Relaxed crystal structures

CaV2O4 (C2221), relaxed in r2SCAN+U:
{"group": "C222_1", "cell": {"a": 3.031, "b": 9.789, "c": 9.98}, "sites": [["Ca", "4b", 0, 0.1142, 0.25], ["V", "8c", 0.0014, 0.3678, 0.0687], ["O", "4a", 0.9737, 0, 0], ["O", "4b", 0, 0.4362, 0.25], ["O", "8c", 0.0108, 0.2686, 0.8929]]}

CaV2O4 (I41/a), relaxed in r2SCAN+U:
{"group": "I4_1/a", "origin": 2, "cell": {"a": 6.57, "c": 7.575}, "sites": [["Ca", "4a", 0, 0.25, 0.125], ["V", "8d", 0, 0, 0.5], ["O", "16f", 0.0104, 0.5569, 0.241]]}

CaV2O4 (P2/c), relaxed in r2SCAN+U:
{"group": "P2/c", "cell": {"a": 5.898, "b": 5.112, "c": 12.459, "beta": 116.85}, "sites": [["Ca", "2e", 0, 0.1587, 0.25], ["Ca", "2f", 0.5, 0.5309, 0.25], ["V", "2a", 0, 0, 0], ["V", "2d", 0.5, 0, 0], ["V", "4g", 0.2407, 0.4885, 0.9897], ["O", "4g", 0.1132, 0.3374, 0.1039], ["O", "4g", 0.1534, 0.1557, 0.9005], ["O", "4g", 0.3341, 0.18, 0.5881], ["O", "4g", 0.3937, 0.3377, 0.3951]]}

CaV2O4 (P21), relaxed in r2SCAN+U:
{"group": "P2_1", "cell": {"a": 5.124, "b": 5.891, "c": 5.757, "beta": 105.5}, "sites": [["Ca", "2a", 0.1882, 0, 0.002], ["V", "2a", 0.0229, 0.4967, 0.5217], ["V", "2a", 0.4971, 0.742, 0.4921], ["O", "2a", 0.0992, 0.2502, 0.2999], ["O", "2a", 0.1051, 0.741, 0.2843], ["O", "2a", 0.3695, 0.988, 0.6724], ["O", "2a", 0.4044, 0.4943, 0.7038]]}

CaV2O4 (P-1), relaxed in r2SCAN+U:
{"group": "P-1", "cell": {"a": 5.196, "b": 5.775, "c": 5.904, "alpha": 90.33, "beta": 91.13, "gamma": 106.91}, "sites": [["Ca", "2i", 0.2471, 0.001, 0.3238], ["V", "2i", 0.2464, 0.5024, 0.6254], ["V", "2i", 0.252, 0.4946, 0.1252], ["O", "2i", 0.0189, 0.2859, 0.3898], ["O", "2i", 0.0212, 0.3164, 0.8733], ["O", "2i", 0.4704, 0.7027, 0.3852], ["O", "2i", 0.4846, 0.6898, 0.8725]]}

CaV2O4 (P-1), relaxed in r2SCAN+U:
{"group": "P-1", "cell": {"a": 5.127, "b": 5.867, "c": 5.808, "alpha": 75.71, "beta": 80.04, "gamma": 89.22}, "sites": [["Ca", "2i", 0.1914, 0.7434, 0.5074], ["V", "2i", 0.2513, 0.8877, 0.9837], ["V", "2i", 0.2562, 0.3686, 0.0081], ["O", "2i", 0.045, 0.5799, 0.1942], ["O", "2i", 0.0526, 0.0642, 0.2139], ["O", "2i", 0.5484, 0.8247, 0.1927], ["O", "2i", 0.5509, 0.3238, 0.1963]]}
